Relaxed structures from a DFT study of one Bi atom on free-standing pristine monolayer GaSe

They can include metastable forms and reference structures, such as a clean host or a free molecule. Learned potentials proposed many of the starting structures, and made any amorphous part.

A slab (BiGa32Se32, net moment 1 μB), relaxed in r2SCAN+rVV10:
65
Lattice="15.0029 0 0 -7.5014 12.9929 0 0 0 19" pbc="T T F"
Se 1.866 1.092 5.902
Se 5.619 1.081 5.905
Se 9.37 1.079 5.913
Se 13.122 1.097 5.89
Se -0.009 4.323 5.931
Se 3.742 4.332 5.907
Se 7.493 4.331 5.914
Se 11.247 4.332 5.91
Se -1.889 7.579 5.929
Se 1.865 7.576 5.919
Se 5.609 7.57 5.894
Se 9.382 7.573 5.892
Se -3.75 10.819 5.903
Se -0.007 10.824 5.907
Se 3.731 10.82 5.893
Se 7.49 10.825 5.957
Ga -5.609 11.924 7.049
Ga -0.011 2.153 7.085
Ga 3.747 2.168 7.069
Ga 7.492 2.163 7.066
Ga 11.247 2.167 7.069
Ga -1.886 5.41 7.079
Ga 1.871 5.41 7.076
Ga 5.615 5.412 7.068
Ga 9.372 5.415 7.07
Ga 7.497 8.624 7.052
Ga -3.768 8.662 7.083
Ga -0.009 8.664 7.076
Ga 3.746 8.661 7.064
Ga -1.879 11.91 7.07
Ga 1.865 11.906 7.068
Ga 5.586 11.932 7.05
Ga -0.013 2.147 9.525
Ga 3.735 2.162 9.504
Ga 7.489 2.16 9.495
Ga 11.254 2.154 9.504
Ga -1.888 5.408 9.509
Ga 1.87 5.409 9.507
Ga 5.613 5.405 9.501
Ga 9.367 5.422 9.505
Ga 7.508 8.548 9.483
Ga -3.773 8.663 9.522
Ga -0.009 8.662 9.506
Ga 3.749 8.663 9.498
Ga -1.886 11.902 9.505
Ga 1.86 11.906 9.501
Ga -5.541 11.963 9.475
Ga 5.529 11.977 9.481
Se 7.498 10.829 10.493
Se 1.869 1.08 10.699
Se 5.618 1.08 10.654
Se 9.365 1.08 10.652
Se 13.115 1.087 10.712
Se -0.008 4.325 10.662
Se 3.744 4.325 10.664
Se 7.491 4.325 10.652
Se 11.238 4.324 10.658
Se -1.886 7.578 10.662
Se 1.873 7.58 10.657
Se 5.613 7.567 10.672
Se 9.374 7.568 10.709
Se -3.758 10.827 10.696
Se -0.01 10.827 10.664
Se 3.733 10.825 10.67
Bi 7.965 11.138 13.11

A slab (BiGa32Se32, net moment 1 μB), relaxed in r2SCAN+rVV10:
65
Lattice="15.0029 0 0 -7.5014 12.9929 0 0 0 19" pbc="T T F"
Se 1.872 1.082 5.594
Se 5.627 1.079 5.582
Se 9.373 1.079 5.582
Se 13.127 1.082 5.594
Se -0.001 4.329 5.592
Se 3.748 4.334 5.582
Se 7.5 4.331 5.584
Se 11.252 4.334 5.582
Se -1.876 7.58 5.591
Se 1.873 7.58 5.591
Se 5.621 7.579 5.582
Se 9.379 7.579 5.582
Se -3.754 10.828 5.593
Se -0.001 10.826 5.591
Se 3.751 10.828 5.593
Se 7.5 10.829 5.594
Ga 3.754 2.168 6.739
Ga 7.5 2.164 6.741
Ga 11.246 2.168 6.738
Ga -1.877 5.413 6.747
Ga 1.874 5.413 6.747
Ga 5.624 5.414 6.741
Ga 9.376 5.414 6.741
Ga -3.753 8.662 6.748
Ga -0.001 8.662 6.749
Ga 3.75 8.662 6.748
Ga 7.5 8.657 6.74
Ga -1.877 11.911 6.748
Ga 1.874 11.911 6.747
Ga -0.001 2.165 6.753
Ga -5.628 11.91 6.754
Ga 5.626 11.91 6.754
Ga -0.001 2.168 9.185
Ga 3.755 2.169 9.169
Ga 7.5 2.165 9.172
Ga 11.244 2.169 9.168
Ga -1.877 5.413 9.179
Ga 1.875 5.413 9.179
Ga 5.624 5.414 9.173
Ga 9.376 5.414 9.173
Ga -3.753 8.662 9.18
Ga -0.002 8.662 9.18
Ga 3.75 8.662 9.18
Ga 7.5 8.656 9.17
Ga -5.627 11.909 9.187
Ga -1.877 11.911 9.179
Ga 1.874 11.911 9.179
Ga 5.624 11.909 9.186
Se 1.881 1.088 10.339
Se 5.625 1.085 10.333
Se 9.374 1.085 10.333
Se 13.119 1.088 10.339
Se -0.001 4.332 10.342
Se 3.752 4.33 10.333
Se 7.5 4.331 10.329
Se 11.248 4.33 10.333
Se -1.878 7.579 10.337
Se 1.875 7.579 10.337
Se 5.626 7.577 10.333
Se 9.374 7.577 10.333
Se -3.751 10.827 10.342
Se -0.001 10.828 10.337
Se 3.748 10.827 10.342
Se 7.5 10.82 10.341
Bi -0.006 0.018 13.418

A slab (BiGa32Se32, net moment 1 μB), relaxed in r2SCAN+rVV10:
65
Lattice="15.0029 0 0 -7.5014 12.9929 0 0 0 19" pbc="T T F"
Se 1.872 1.084 5.53
Se 5.625 1.083 5.522
Se 9.375 1.083 5.522
Se 13.128 1.084 5.53
Se -0.002 4.329 5.53
Se 3.75 4.332 5.522
Se 7.5 4.331 5.525
Se 11.25 4.332 5.522
Se -1.877 7.58 5.522
Se 1.874 7.58 5.522
Se 5.625 7.579 5.525
Se 9.375 7.579 5.525
Se -3.752 10.827 5.522
Se -0.002 10.828 5.523
Se 3.749 10.827 5.522
Se 7.5 10.827 5.522
Ga -0.002 2.166 6.693
Ga 3.751 2.167 6.681
Ga 7.5 2.165 6.681
Ga 11.249 2.167 6.681
Ga -1.879 5.415 6.681
Ga 1.876 5.415 6.681
Ga 5.624 5.414 6.683
Ga 9.376 5.413 6.683
Ga -3.752 8.662 6.681
Ga -0.002 8.662 6.68
Ga 3.749 8.662 6.681
Ga 7.5 8.663 6.683
Ga -5.628 11.908 6.681
Ga -1.877 11.91 6.681
Ga 1.874 11.91 6.681
Ga 5.625 11.908 6.681
Ga -0.002 2.166 9.126
Ga 3.753 2.167 9.112
Ga 7.5 2.166 9.113
Ga 11.247 2.167 9.113
Ga -1.88 5.417 9.112
Ga 1.876 5.417 9.112
Ga 5.623 5.413 9.115
Ga 9.376 5.413 9.115
Ga -3.752 8.662 9.113
Ga -0.002 8.662 9.112
Ga 3.749 8.662 9.113
Ga 7.5 8.663 9.114
Ga -5.627 11.907 9.112
Ga -1.877 11.911 9.112
Ga 1.874 11.911 9.112
Ga 5.624 11.907 9.112
Se 1.879 1.08 10.275
Se 5.625 1.083 10.272
Se 9.374 1.083 10.272
Se 13.121 1.08 10.275
Se -0.002 4.337 10.274
Se 3.748 4.331 10.274
Se 7.5 4.331 10.272
Se 11.251 4.331 10.274
Se -1.877 7.58 10.272
Se 1.874 7.58 10.271
Se 5.624 7.58 10.271
Se 9.375 7.58 10.271
Se -3.752 10.827 10.272
Se -0.002 10.828 10.27
Se 3.749 10.827 10.272
Se 7.5 10.828 10.274
Bi 0.001 2.172 13.478

A slab (BiGa32Se32, net moment 1 μB), relaxed in r2SCAN+rVV10:
65
Lattice="15.0029 0 0 -7.5014 12.9929 0 0 0 19" pbc="T T F"
Se 5.677 1.114 6.26
Se 9.427 1.113 6.317
Se 3.745 4.35 6.265
Se 7.551 4.362 6.318
Se 1.867 7.576 6.348
Se 0.013 10.815 6.265
Se -0.004 4.315 6.369
Se 11.263 4.339 6.403
Se -1.893 7.586 6.369
Se 5.654 7.612 6.423
Se 3.792 10.837 6.423
Se 1.892 1.04 6.482
Se 13.155 1.037 6.459
Se 9.349 7.629 6.459
Se 7.532 10.847 6.512
Se -3.781 10.866 6.482
Ga 3.824 2.201 7.449
Ga -1.809 11.959 7.448
Ga 7.539 2.189 7.462
Ga -1.86 5.424 7.54
Ga 1.888 5.402 7.495
Ga 5.633 5.383 7.452
Ga -0.006 8.681 7.495
Ga 3.729 8.651 7.532
Ga 1.85 11.935 7.451
Ga 0.014 2.175 7.573
Ga 11.276 2.165 7.554
Ga 9.386 5.437 7.555
Ga -3.737 8.672 7.573
Ga 7.486 8.697 7.666
Ga 5.647 11.883 7.665
Ga -5.629 11.91 7.75
Ga 7.561 2.202 9.9
Ga 3.877 2.255 9.861
Ga 5.611 5.331 9.866
Ga 1.882 5.391 9.933
Ga -0.017 8.681 9.933
Ga 1.796 11.941 9.865
Ga -1.733 11.978 9.86
Ga 0.031 2.182 9.992
Ga 11.292 2.157 9.989
Ga -1.86 5.424 9.971
Ga 9.387 5.455 9.989
Ga 3.683 8.624 9.952
Ga -3.722 8.683 9.992
Ga 7.4 8.611 10.117
Ga 5.531 11.851 10.117
Ga -5.564 11.947 10.217
Se 5.699 1.126 11.057
Se 9.39 1.083 11.085
Se 2.035 1.285 11.068
Se 0.008 4.343 11.131
Se 3.775 4.34 11.09
Se 7.507 4.344 11.085
Se 11.266 4.341 11.129
Se 5.505 7.404 11.079
Se -1.863 7.582 11.131
Se 1.824 7.551 11.098
Se 0.02 10.846 11.09
Se 3.538 10.813 11.078
Se -3.495 10.867 11.066
Se 13.177 1.066 11.186
Se 9.386 7.634 11.186
Se 6.555 10.284 11.724
Bi -6.341 11.488 12.74

A slab (BiGa32Se32, net moment 1 μB), relaxed in r2SCAN+rVV10:
65
Lattice="15.0029 0 0 -7.5014 12.9929 0 0 0 19" pbc="T T F"
Se 5.63 1.08 6.304
Se 9.37 1.08 6.304
Se 7.5 4.334 6.277
Se -0.001 4.394 6.328
Se 3.743 4.382 6.276
Se 11.256 4.382 6.274
Se 1.862 1.095 6.361
Se 13.138 1.096 6.36
Se -1.895 7.629 6.352
Se 1.892 7.628 6.353
Se -3.791 10.857 6.413
Se -0.001 10.851 6.371
Se 3.788 10.856 6.412
Se 7.5 10.805 6.509
Se 5.712 7.656 6.601
Se 9.287 7.657 6.601
Ga 3.77 2.212 7.425
Ga 11.23 2.212 7.424
Ga -0.001 2.232 7.478
Ga 7.5 2.178 7.46
Ga 5.637 5.375 7.49
Ga 9.364 5.375 7.49
Ga -1.894 5.456 7.489
Ga 1.891 5.455 7.49
Ga -0.002 8.683 7.52
Ga -1.888 11.933 7.52
Ga 1.885 11.932 7.519
Ga -3.734 8.698 7.581
Ga 3.731 8.698 7.581
Ga -5.647 11.957 7.597
Ga 5.644 11.956 7.594
Ga 7.5 8.784 7.924
Ga 3.808 2.231 9.845
Ga 11.191 2.232 9.843
Ga 7.5 2.155 9.9
Ga -0.002 2.28 9.897
Ga 5.607 5.299 9.898
Ga 9.393 5.3 9.897
Ga -1.896 5.457 9.928
Ga 1.894 5.456 9.928
Ga -3.733 8.667 9.994
Ga -0.002 8.677 9.953
Ga 3.73 8.667 9.994
Ga -1.906 11.915 9.951
Ga 1.903 11.915 9.951
Ga -5.697 11.985 10.04
Ga 5.691 11.987 10.037
Ga 7.5 8.59 10.447
Se 1.926 1.253 11.036
Se 13.073 1.254 11.035
Se 5.613 1.103 11.064
Se 9.387 1.103 11.063
Se 3.73 4.308 11.089
Se 7.5 4.288 11.092
Se 11.269 4.309 11.089
Se -0.002 4.406 11.078
Se 5.479 7.375 11.113
Se 9.521 7.374 11.113
Se -1.856 7.599 11.133
Se 1.853 7.599 11.132
Se -3.79 10.849 11.144
Se 3.788 10.849 11.144
Se -0.001 10.851 11.098
Bi 7.498 11.928 12.22
Se 7.501 9.423 12.726

A slab (BiGa32Se32, net moment 1 μB), relaxed in r2SCAN+rVV10:
65
Lattice="15.0029 0 0 -7.5014 12.9929 0 0 0 19" pbc="T T F"
Se 1.876 1.094 5.872
Se 5.626 1.081 5.88
Se 9.385 1.077 5.88
Se 13.139 1.085 5.888
Se 0.001 4.324 5.909
Se 3.748 4.332 5.871
Se 7.503 4.332 5.88
Se 11.259 4.328 5.868
Se -1.881 7.582 5.904
Se 1.881 7.581 5.909
Se 5.616 7.574 5.872
Se 9.383 7.573 5.882
Se -3.742 10.825 5.882
Se 0.007 10.822 5.868
Se 3.754 10.815 5.888
Se 7.52 10.818 6.083
Ga 3.752 2.173 7.036
Ga 7.506 2.163 7.032
Ga 11.257 2.17 7.037
Ga -1.882 5.41 7.05
Ga 5.621 5.41 7.036
Ga 9.387 5.404 7.035
Ga -1.861 11.906 7.035
Ga 1.874 11.903 7.037
Ga 0.01 2.155 7.065
Ga 1.883 5.409 7.052
Ga 7.496 8.568 7.097
Ga -3.762 8.668 7.057
Ga -0.001 8.669 7.05
Ga 3.764 8.658 7.065
Ga 5.578 11.937 7.081
Ga -5.546 11.962 7.098
Ga 0.01 2.163 9.504
Ga 3.765 2.198 9.47
Ga 7.506 2.163 9.46
Ga 11.245 2.192 9.47
Ga -1.884 5.413 9.479
Ga 1.881 5.409 9.482
Ga 5.605 5.384 9.47
Ga 9.398 5.38 9.467
Ga 7.46 8.398 9.519
Ga -3.765 8.67 9.493
Ga -0.005 8.669 9.48
Ga 3.756 8.653 9.505
Ga -1.836 11.908 9.467
Ga 1.849 11.902 9.47
Ga 5.411 12.03 9.501
Ga -5.417 12.074 9.521
Se 5.635 1.086 10.615
Se 9.377 1.082 10.617
Se -0.004 4.341 10.634
Se 3.751 4.331 10.649
Se 7.503 4.322 10.616
Se -1.881 7.581 10.63
Se 1.863 7.576 10.634
Bi 7.535 10.808 10.621
Se 1.926 1.19 10.711
Se 13.094 1.154 10.685
Se 11.256 4.327 10.651
Se 5.558 7.481 10.711
Se 9.416 7.499 10.674
Se -3.659 10.832 10.676
Se 0.006 10.826 10.651
Se 3.669 10.819 10.687
Se 7.271 10.955 13.132

A slab (BiGa32Se32, net moment 1 μB), relaxed in r2SCAN+rVV10:
65
Lattice="15.0029 0 0 -7.5014 12.9929 0 0 0 19" pbc="T T F"
Se -6.285 11.524 6.275
Bi 6.544 10.279 6.778
Se 13.127 1.039 7.855
Se 5.663 1.105 7.908
Se 9.363 1.063 7.935
Se 1.978 1.309 7.886
Se -0.029 4.339 7.868
Se 7.477 4.332 7.934
Se 11.23 4.32 7.901
Se 3.758 4.357 7.91
Se 1.809 7.542 7.922
Se -1.884 7.551 7.868
Se 9.336 7.605 7.856
Se -3.5 10.804 7.887
Se 0.028 10.822 7.91
Se 5.502 7.448 7.964
Se 3.574 10.787 7.966
Ga -5.564 11.945 8.552
Ga 11.261 2.138 9.048
Ga -0.015 2.178 9.005
Ga -1.889 5.406 9.047
Ga 9.356 5.439 9.048
Ga -3.748 8.644 9.005
Ga 7.397 8.686 8.961
Ga 5.592 11.812 8.961
Ga 3.838 2.236 9.101
Ga 7.51 2.172 9.1
Ga 1.847 5.375 9.072
Ga 3.65 8.605 9.104
Ga -0.049 8.659 9.072
Ga -1.767 11.953 9.102
Ga 5.596 5.328 9.155
Ga 1.786 11.929 9.156
Ga -5.732 11.849 11.075
Ga -0.04 2.164 11.418
Ga -3.773 8.63 11.419
Ga 7.45 8.657 11.403
Ga 5.595 11.871 11.404
Ga 11.237 2.146 11.479
Ga 3.79 2.175 11.509
Ga 7.491 2.161 11.539
Ga -1.894 5.404 11.48
Ga 1.847 5.379 11.51
Ga 9.351 5.414 11.479
Ga 3.692 8.63 11.523
Ga -0.045 8.657 11.51
Ga -1.847 11.942 11.51
Ga 5.596 5.373 11.574
Ga 1.824 11.906 11.575
Se 1.852 0.968 12.399
Se -3.861 10.867 12.399
Se 7.52 10.839 12.491
Se 13.121 1.035 12.586
Se -0.034 4.291 12.647
Se 11.231 4.32 12.628
Se -1.928 7.571 12.647
Se 5.608 7.583 12.639
Se 9.331 7.6 12.585
Se 3.745 10.812 12.639
Se 5.623 1.083 12.723
Se 9.376 1.09 12.696
Se 3.703 4.311 12.724
Se 7.506 4.33 12.695
Se 1.82 7.548 12.673
Se -0.041 10.798 12.725

A slab (BiGa32Se32, net moment 1 μB), relaxed in r2SCAN+rVV10:
65
Lattice="15.0029 0 0 -7.5014 12.9929 0 0 0 19" pbc="T T F"
Se 7.688 10.746 6.245
Se 5.709 7.511 6.337
Se 13.136 1.156 6.444
Se 7.571 4.276 6.447
Se 1.847 7.548 6.396
Se 5.661 1.075 6.501
Se 0.013 4.317 6.538
Se 3.765 4.306 6.469
Se 9.467 7.546 6.476
Se -1.814 7.597 6.519
Se -3.658 10.838 6.5
Se 1.859 1.091 6.576
Se 11.304 4.287 6.581
Se 3.695 10.775 6.591
Se 9.444 0.984 6.833
Se 0.163 10.894 6.796
Ga 5.772 11.842 7.22
Ga 3.799 8.481 7.534
Ga 7.542 8.633 7.526
Ga 1.903 5.427 7.633
Ga 5.682 5.375 7.571
Ga -5.584 11.874 7.625
Ga 3.785 2.161 7.668
Ga 7.486 2.178 7.718
Ga -1.834 5.436 7.698
Ga 9.4 5.388 7.655
Ga 0.066 8.634 7.719
Ga -3.689 8.673 7.66
Ga -1.843 11.947 7.733
Ga -0.023 2.172 7.75
Ga 11.33 2.162 7.826
Ga 2.037 11.86 8.134
Ga 3.809 8.496 9.934
Bi 5.947 12.271 9.925
Ga 5.66 5.383 10.006
Ga 7.524 8.621 9.968
Ga 3.748 2.174 10.097
Ga 7.432 2.265 10.128
Ga 9.373 5.44 10.079
Ga -1.839 5.481 10.129
Ga 1.913 5.488 10.065
Ga -3.7 8.696 10.089
Ga 0.058 8.673 10.149
Ga -5.579 11.88 10.068
Ga -1.902 11.968 10.147
Ga -0.056 2.269 10.207
Ga 11.304 2.278 10.274
Ga 1.846 12.032 10.687
Ga 4.146 10.598 10.964
Se 1.853 1.068 11.213
Se 3.773 4.358 11.2
Se 5.692 7.517 11.152
Se 9.388 7.615 11.18
Se 5.599 1.133 11.315
Se 7.489 4.407 11.268
Se 0.071 4.457 11.278
Se 11.251 4.478 11.299
Se -1.847 7.627 11.29
Se 1.958 7.61 11.271
Se 7.654 10.687 11.292
Se -3.743 10.844 11.278
Se 9.296 1.352 11.369
Se -0.136 10.819 11.36
Se 13.128 1.508 11.678
Se 3.095 11.488 12.755

A slab (BiGa32Se32, net moment 1 μB), relaxed in r2SCAN+rVV10:
65
Lattice="15.0029 0 0 -7.5014 12.9929 0 0 0 19" pbc="T T F"
Se 13.102 1.331 6.572
Se 3.583 10.769 6.705
Se 5.6 1.105 6.939
Se 0.015 4.385 6.917
Se 7.473 4.366 6.948
Se 11.223 4.431 6.896
Se -1.884 7.618 6.946
Se 7.513 10.834 6.935
Se 9.338 1.08 6.957
Se 3.759 4.349 6.964
Se 1.903 7.613 7.032
Se -3.769 10.836 7.002
Se -0.014 10.848 7.002
Se 1.864 1.043 7.079
Se 5.641 7.645 7.134
Se 9.324 7.659 7.085
Ga 5.423 12.089 7.495
Ga -0.069 2.187 8.046
Ga 11.257 2.229 7.956
Ga 3.759 2.192 8.147
Ga 7.464 2.194 8.103
Ga -1.869 5.45 8.082
Ga 1.882 5.414 8.126
Ga 9.347 5.436 8.117
Ga -0.018 8.672 8.139
Ga -1.901 11.944 8.123
Ga 1.903 11.896 8.118
Ga 5.616 5.416 8.169
Ga -3.73 8.687 8.171
Ga 3.741 8.771 8.19
Ga 7.486 8.775 8.297
Ga -5.645 11.871 8.257
Bi 6.338 12.197 9.927
Ga 11.239 2.204 10.394
Ga -0.012 2.237 10.489
Ga 7.476 2.173 10.534
Ga -1.853 5.43 10.519
Ga 1.887 5.393 10.545
Ga 9.391 5.372 10.531
Ga -1.862 11.926 10.54
Ga 3.771 2.177 10.576
Ga 5.632 5.404 10.598
Ga -3.699 8.663 10.602
Ga -0.001 8.655 10.564
Ga 3.725 8.734 10.65
Ga 1.962 11.865 10.582
Ga -5.634 11.825 10.725
Ga 7.596 8.701 10.766
Se 9.414 1.103 11.607
Se 11.276 4.3 11.638
Se 1.84 1.11 11.669
Se 5.637 1.085 11.729
Se 13.079 1.216 11.66
Se 3.751 4.333 11.749
Se 7.519 4.318 11.728
Se 0.009 4.363 11.701
Se 1.863 7.531 11.692
Se 9.468 7.472 11.738
Se -1.844 7.556 11.742
Se 5.623 7.594 11.741
Se 0.009 10.849 11.663
Se -3.628 10.816 11.772
Se 3.34 10.585 12.19
Se 8.068 10.461 12.408
Ga 5.68 11.41 12.428

A slab (BiGa32Se32, net moment 1 μB), relaxed in r2SCAN+rVV10:
65
Lattice="15.0029 0 0 -7.5014 12.9929 0 0 0 19" pbc="T T F"
Se 13.159 1.411 6.806
Se -0.161 10.74 6.932
Se 11.229 4.392 7.033
Se 0.074 4.479 6.995
Se -3.65 10.771 7.009
Se 1.922 1.058 7.139
Se 5.644 1.081 7.069
Se 9.352 1.064 7.116
Se 3.785 4.364 7.086
Se 7.506 4.362 7.093
Se -1.877 7.555 7.076
Se 1.925 7.624 7.114
Se 7.666 10.717 7.058
Se 5.65 7.636 7.198
Se 9.375 7.578 7.158
Se 3.665 10.859 7.156
Ga 0.008 2.33 8.116
Ga 1.617 11.795 8.138
Ga 3.794 2.192 8.23
Ga 7.494 2.192 8.237
Ga 11.312 2.219 8.159
Ga -1.863 5.398 8.21
Ga 1.917 5.463 8.246
Ga -0.01 8.644 8.223
Ga -5.438 11.816 8.24
Ga -1.873 11.9 8.225
Ga 5.643 5.431 8.278
Ga 9.394 5.406 8.27
Ga -3.718 8.649 8.259
Ga 3.75 8.734 8.316
Ga 7.545 8.667 8.367
Bi 6.699 12.441 8.883
Ga 4.012 12.463 9.08
Ga 11.288 2.111 10.603
Ga 0.032 2.189 10.581
Ga -1.856 5.376 10.649
Ga 1.831 11.925 10.62
Ga 3.8 2.174 10.655
Ga 7.49 2.186 10.663
Ga 1.897 5.398 10.675
Ga 5.651 5.402 10.71
Ga 9.42 5.364 10.697
Ga -3.707 8.646 10.695
Ga 3.755 8.625 10.742
Ga 0.01 8.659 10.664
Ga -5.558 11.839 10.711
Ga -1.845 11.886 10.667
Ga 7.569 8.643 10.811
Ga 5.721 11.679 11.294
Se 1.893 1.074 11.736
Se 5.645 1.063 11.826
Se 9.38 1.085 11.77
Se 0.022 4.314 11.819
Se 11.299 4.285 11.826
Se -1.839 7.539 11.817
Se 13.18 1.106 11.869
Se 3.767 4.318 11.853
Se 7.523 4.32 11.868
Se 1.861 7.55 11.851
Se 9.457 7.515 11.876
Se 5.646 7.561 11.894
Se -3.664 10.796 11.883
Se -0.006 10.802 11.853
Se 3.615 10.742 12.009
Se 7.761 10.683 12.194

A slab (BiGa32Se32, net moment 1 μB), relaxed in r2SCAN+rVV10:
65
Lattice="15.0029 0 0 -7.5014 12.9929 0 0 0 19" pbc="T T F"
Se 7.757 10.679 6.806
Se 3.613 10.736 6.99
Se 13.179 1.102 7.125
Se 3.765 4.313 7.145
Se 7.521 4.315 7.129
Se 1.858 7.544 7.145
Se 9.454 7.511 7.123
Se 5.644 7.555 7.103
Se -3.667 10.791 7.116
Se -0.009 10.796 7.142
Se 5.643 1.058 7.172
Se 9.379 1.081 7.226
Se 0.02 4.308 7.179
Se 11.297 4.28 7.171
Se -1.841 7.534 7.181
Se 1.89 1.068 7.263
Ga 5.719 11.677 7.705
Ga 7.566 8.638 8.188
Ga 3.799 2.169 8.343
Ga 7.489 2.18 8.334
Ga -1.858 5.371 8.349
Ga 1.895 5.393 8.322
Ga 5.649 5.396 8.288
Ga 9.417 5.36 8.301
Ga -3.709 8.641 8.303
Ga 3.753 8.618 8.255
Ga 0.009 8.654 8.332
Ga -5.561 11.833 8.288
Ga -1.847 11.881 8.331
Ga 11.287 2.106 8.393
Ga 0.03 2.184 8.417
Ga 1.827 11.92 8.376
Ga 4.009 12.453 9.909
Bi 6.695 12.438 10.121
Ga 7.543 8.661 10.632
Ga 5.642 5.426 10.72
Ga 9.392 5.4 10.728
Ga -3.72 8.644 10.74
Ga 3.748 8.725 10.681
Ga 3.793 2.187 10.767
Ga 7.493 2.186 10.761
Ga 11.312 2.21 10.838
Ga -1.865 5.393 10.787
Ga 1.916 5.458 10.751
Ga -0.011 8.639 10.774
Ga -5.44 11.811 10.759
Ga -1.874 11.894 10.773
Ga 0.009 2.327 10.882
Ga 1.615 11.79 10.859
Se 5.647 7.63 11.801
Se 9.374 7.573 11.841
Se 3.665 10.853 11.836
Se 1.922 1.054 11.861
Se 5.643 1.076 11.928
Se 9.351 1.058 11.882
Se 3.783 4.359 11.912
Se 7.504 4.356 11.905
Se -1.879 7.549 11.921
Se 1.923 7.619 11.884
Se 7.666 10.711 11.942
Se 11.228 4.384 11.963
Se 0.073 4.474 12.002
Se -3.651 10.766 11.989
Se -0.162 10.734 12.065
Se 13.16 1.407 12.194

A slab (BiGa32Se32, net moment 1 μB), relaxed in r2SCAN+rVV10:
65
Lattice="15.0029 0 0 -7.5014 12.9929 0 0 0 19" pbc="T T F"
Se 13.108 1.318 6.617
Se 7.693 10.698 6.617
Se 3.521 10.697 6.687
Se 5.624 1.086 7.101
Se 3.752 4.332 7.101
Se 7.499 4.332 7.098
Se 0.005 4.359 7.119
Se -1.871 7.583 7.08
Se -3.723 10.819 7.117
Ga 5.564 11.878 7.119
Se 9.405 1.073 7.218
Se 11.258 4.327 7.186
Se 1.887 7.582 7.179
Se 5.631 7.612 7.217
Se 9.374 7.59 7.184
Se 0.007 10.839 7.179
Se 1.832 1.06 7.262
Ga -0.135 2.144 8.257
Ga 11.386 2.1 8.252
Ga 3.771 2.18 8.288
Ga 7.478 2.18 8.286
Ga -1.853 5.448 8.283
Ga 1.881 5.393 8.289
Ga 5.626 5.391 8.286
Ga 9.358 5.406 8.294
Ga -0.026 8.649 8.287
Ga -3.712 8.666 8.283
Ga 3.746 8.774 8.262
Ga 7.511 8.815 8.252
Ga -5.707 11.806 8.253
Ga -1.891 11.929 8.29
Ga 1.967 11.853 8.265
Bi 6.31 12.306 9.501
Ga -0.135 2.145 10.741
Ga 11.386 2.1 10.75
Ga 3.77 2.178 10.71
Ga 7.478 2.18 10.713
Ga -1.853 5.449 10.715
Ga 1.88 5.393 10.708
Ga 5.625 5.39 10.712
Ga 9.358 5.404 10.704
Ga -0.026 8.649 10.712
Ga -3.712 8.668 10.714
Ga 3.746 8.773 10.736
Ga 7.511 8.812 10.75
Ga -5.72 11.809 10.737
Ga -1.894 11.928 10.71
Ga 1.966 11.853 10.738
Se 1.831 1.06 11.734
Se 9.404 1.074 11.782
Se 11.258 4.327 11.813
Se 1.887 7.581 11.819
Se 5.63 7.611 11.782
Se 9.375 7.588 11.814
Se 0.004 10.839 11.82
Se 5.624 1.086 11.897
Se 3.75 4.331 11.897
Se 7.498 4.332 11.9
Se 0.004 4.36 11.879
Se -1.872 7.584 11.918
Se -3.73 10.822 11.876
Ga 5.563 11.875 11.883
Se 3.519 10.695 12.314
Se 13.109 1.317 12.383
Se 7.693 10.696 12.383

A slab (BiGa32Se32, net moment 1 μB), relaxed in r2SCAN+rVV10:
65
Lattice="15.0029 0 0 -7.5014 12.9929 0 0 0 19" pbc="T T F"
Se 7.834 10.536 6.571
Se 3.537 10.69 6.742
Se -3.668 10.821 7.048
Se 5.638 1.083 7.122
Se 3.725 4.289 7.105
Se 7.536 4.275 7.127
Se 0.002 4.436 7.11
Se 5.617 7.446 7.069
Se 1.846 7.532 7.103
Se 9.469 7.455 7.075
Se -1.858 7.589 7.11
Se 1.797 1.118 7.228
Se 13.098 1.233 7.234
Se 11.276 4.314 7.231
Se 0.044 10.86 7.169
Se 9.452 1.104 7.277
Ga 5.689 10.575 7.84
Ga 7.571 8.591 8.102
Ga -5.663 11.802 8.124
Ga 3.735 8.65 8.175
Ga -3.734 8.67 8.238
Ga 3.754 2.147 8.287
Ga 7.497 2.145 8.329
Ga 5.628 5.311 8.254
Ga 1.888 5.417 8.294
Ga 9.386 5.378 8.322
Ga -1.862 5.466 8.333
Ga 0.009 8.668 8.269
Ga -1.867 11.917 8.28
Ga 1.999 11.866 8.282
Ga -0.033 2.368 8.367
Ga 11.286 2.22 8.488
Bi 6.449 12.586 9.234
Ga 3.757 8.74 10.632
Ga 7.464 8.738 10.554
Ga -5.65 11.88 10.598
Ga 3.758 2.188 10.712
Ga 1.883 5.444 10.723
Ga 5.616 5.381 10.68
Ga 9.34 5.462 10.74
Ga -3.758 8.699 10.673
Ga -0.009 8.686 10.695
Ga -1.904 11.944 10.703
Ga 1.906 11.905 10.737
Ga 7.476 2.186 10.757
Ga -0.07 2.275 10.849
Ga -1.868 5.482 10.775
Ga 11.283 2.262 10.937
Ga 5.377 12.18 11.553
Se 5.63 7.611 11.72
Se 1.852 1.059 11.776
Se 1.901 7.632 11.823
Se 9.323 7.669 11.798
Se -3.778 10.851 11.839
Se -0.02 10.859 11.835
Se 5.603 1.094 11.909
Se 9.357 1.083 11.908
Se 3.745 4.347 11.887
Se 7.481 4.358 11.909
Se -1.889 7.657 11.886
Se 7.487 10.831 11.897
Se 0.022 4.464 11.976
Se 11.219 4.478 11.967
Se 3.573 10.742 12.145
Se 13.105 1.45 12.429
